Relaxed surfaces of V3Ni9Zn2Cu2 (P21/m)

Miller indices refer to the conventional cell with roughly a = 4.4 Å, b = 5.0 Å, c = 16.6 Å, beta = 96.0°. A slab's termination, or an adsorbate's site, needn't be the most stable one. Unless it was free, the lattice is the bulk crystal's, which may come from another functional.

A (001) slab (4 Cu, 18 Ni, 6 V and 4 Zn atoms), relaxed in r2SCAN:
32
Lattice="4.3665 0 0 0 4.986 0 0 0 28.8887" pbc="T T F"
Zn 2.04 3.74 7.158
Zn 2.053 1.247 7.294
Cu 4.235 2.497 7.351
Cu 4.235 4.982 7.351
Ni 3.52 1.247 9.408
Ni 1.322 2.496 9.393
Ni 1.322 4.983 9.393
V 3.504 3.74 9.48
Ni 2.742 0.001 11.425
V 0.551 1.247 11.381
Ni 2.742 2.492 11.425
Ni 0.578 3.74 11.403
Ni 4.173 0.001 13.426
Ni 1.98 1.247 13.443
Ni 4.173 2.492 13.426
V 1.986 3.74 13.463
V 3.401 1.247 15.426
Ni 3.407 3.74 15.445
Ni 1.215 2.494 15.463
Ni 1.215 4.985 15.463
Ni 0.442 1.247 17.485
Ni 2.645 2.494 17.464
V 0.469 3.74 17.507
Ni 2.645 4.985 17.464
V 1.883 1.247 19.409
Ni 4.065 0.003 19.496
Ni 4.065 2.49 19.496
Ni 1.867 3.74 19.481
Cu 1.152 0.004 21.538
Cu 1.152 2.489 21.538
Zn 3.334 3.74 21.595
Zn 3.348 1.247 21.731
